Relaxed structures: P63/mmc TaS2(0001) on P63/mmc AlTi4N3(0001)

7 cells of TaS2(0001) on 9 of AlTi4N3(0001), with [1-540] along [11-20]; the film is strained by +1.7% and +1.7% in the plane and −1.3% along its normal. The learned potential PET-MAD placed the film on the substrate, for up to three pairs of terminations. DFT then relaxed up to 6 Å on each side of the interface, with the rest of the substrate held and the rest of the film rigid, and the same atoms of each slab alone.

The interface (9 Al, 27 N, 28 S, 14 Ta and 36 Ti atoms), relaxed in r2SCAN+rVV10:
114
Lattice="8.9354 0 0 -4.4677 7.7383 0 0 0 33.6" pbc="T T F"
Al 1.485 0.855 6.517
Al 4.464 0.855 6.517
Al 7.442 0.855 6.517
Al -0.004 3.435 6.517
Al 2.974 3.435 6.517
Al 5.953 3.435 6.517
Al -1.493 6.014 6.517
Al 1.485 6.014 6.517
Al 4.464 6.014 6.517
Ti 1.485 2.578 8.738
Ti 4.463 2.578 8.738
Ti 7.442 2.578 8.738
Ti -0.004 5.157 8.738
Ti 2.974 5.157 8.738
Ti 5.953 5.157 8.738
Ti -1.494 7.737 8.738
Ti 1.485 7.737 8.738
Ti 4.463 7.737 8.738
N -0.004 1.719 9.891
N 2.975 1.719 9.891
N 5.953 1.719 9.891
N -1.493 4.298 9.891
N 1.486 4.298 9.891
N 4.464 4.298 9.891
N -2.982 6.878 9.891
N -0.004 6.878 9.891
N 2.975 6.878 9.891
Ti 1.482 0.859 11.087
Ti 4.461 0.859 11.087
Ti 7.439 0.859 11.087
Ti -0.007 3.438 11.087
Ti 2.972 3.438 11.087
Ti 5.95 3.438 11.087
Ti -1.496 6.018 11.087
Ti 1.482 6.018 11.087
Ti 4.461 6.018 11.087
N 2.963 0.002 12.324
N 5.953 0.006 12.317
N 8.926 0.001 12.332
N 1.484 2.576 12.333
N 4.462 2.589 12.34
N 7.441 2.585 12.335
N 2.982 5.15 12.337
N -0.006 5.154 12.318
N 5.94 5.157 12.341
Ti -0.006 1.723 13.586
Ti 2.987 1.712 13.589
Ti 5.956 1.709 13.582
Ti -1.49 4.315 13.589
Ti 1.472 4.304 13.578
Ti 4.47 4.297 13.64
Ti -2.983 6.882 13.59
Ti 0.002 6.88 13.557
Ti 2.954 6.877 13.581
N 1.47 0.851 14.805
N 4.47 0.877 14.788
N 7.441 0.883 14.808
N 0.009 3.439 14.81
N 3.01 3.418 14.81
N 5.949 3.473 14.808
N -1.508 6.019 14.786
N 1.495 6.012 14.785
N 4.438 5.993 14.812
Ti 5.95 0.016 15.833
Ti 0.013 5.162 15.833
Ti 1.512 2.535 15.925
Ti -1.484 2.639 15.934
Ti -1.51 7.732 15.854
Ti 4.412 7.725 15.925
Ti 4.547 2.549 16.04
Ti 2.924 5.112 15.963
Ti -2.995 5.25 16.05
S -0.065 1.67 17.87
S 6.265 3.742 17.939
S 3.038 2.827 17.962
S 3.838 6.117 17.956
S 5.579 0.525 18.09
S 0.555 5.003 18.116
S -1.96 7.09 18.069
Ta 7.584 0.196 19.556
Ta 1.816 1.275 19.554
Ta 4.972 2.389 19.581
Ta -0.735 3.469 19.578
Ta 2.498 4.633 19.588
Ta 5.668 5.65 19.577
Ta -0.094 6.801 19.687
S 5.682 0.568 21.121
S -0.082 1.641 21.061
S 3.065 2.753 21.079
S 6.292 3.822 21.087
S 0.561 4.919 21.13
S 3.762 6.101 21.079
S -2.052 7.175 21.114
S 3.739 0.908 24.045
S 6.931 2.013 24.045
S 1.186 3.119 24.045
S 4.378 4.224 24.045
S -1.367 5.33 24.045
S 1.825 6.435 24.045
S -3.92 7.54 24.045
Ta 7.568 0.17 25.571
Ta 1.823 1.275 25.571
Ta 5.015 2.381 25.571
Ta -0.73 3.486 25.571
Ta 2.462 4.592 25.571
Ta -3.283 5.697 25.571
Ta -0.091 6.803 25.571
S 3.736 0.904 27.114
S 6.928 2.009 27.114
S 1.183 3.115 27.114
S 4.375 4.22 27.114
S -1.37 5.326 27.114
S 1.822 6.431 27.114
S -3.923 7.537 27.114

The strained slab of P63/mmc TaS2(0001) alone (28 S and 14 Ta atoms), relaxed in r2SCAN+rVV10:
42
Lattice="8.9354 0 0 -4.4677 7.7383 0 0 0 22.4" pbc="T T F"
S 5.674 0.565 6.642
S -0.07 1.67 6.642
S 3.121 2.776 6.642
S 6.313 3.881 6.642
S 0.568 4.986 6.642
S 3.76 6.092 6.642
S -1.985 7.197 6.642
Ta 7.601 0.187 8.183
Ta 1.857 1.294 8.183
Ta 5.048 2.4 8.183
Ta -0.696 3.504 8.183
Ta 2.496 4.611 8.183
Ta -3.249 5.715 8.184
Ta -0.057 6.821 8.183
S 5.675 0.564 9.716
S -0.07 1.669 9.716
S 3.122 2.775 9.716
S 6.313 3.88 9.716
S 0.569 4.986 9.716
S 3.76 6.091 9.716
S -1.984 7.196 9.716
S 3.744 0.936 12.688
S 6.936 2.042 12.688
S 1.191 3.147 12.688
S 4.383 4.253 12.688
S -1.362 5.358 12.688
S 1.83 6.464 12.688
S -3.915 7.569 12.688
Ta 7.573 0.199 14.214
Ta 1.829 1.304 14.214
Ta 5.02 2.41 14.214
Ta -0.725 3.515 14.214
Ta 2.467 4.62 14.214
Ta -3.277 5.726 14.214
Ta -0.086 6.832 14.214
S 3.741 0.932 15.757
S 6.933 2.038 15.757
S 1.188 3.143 15.757
S 4.38 4.249 15.757
S -1.365 5.354 15.757
S 1.827 6.46 15.757
S -3.918 7.565 15.757
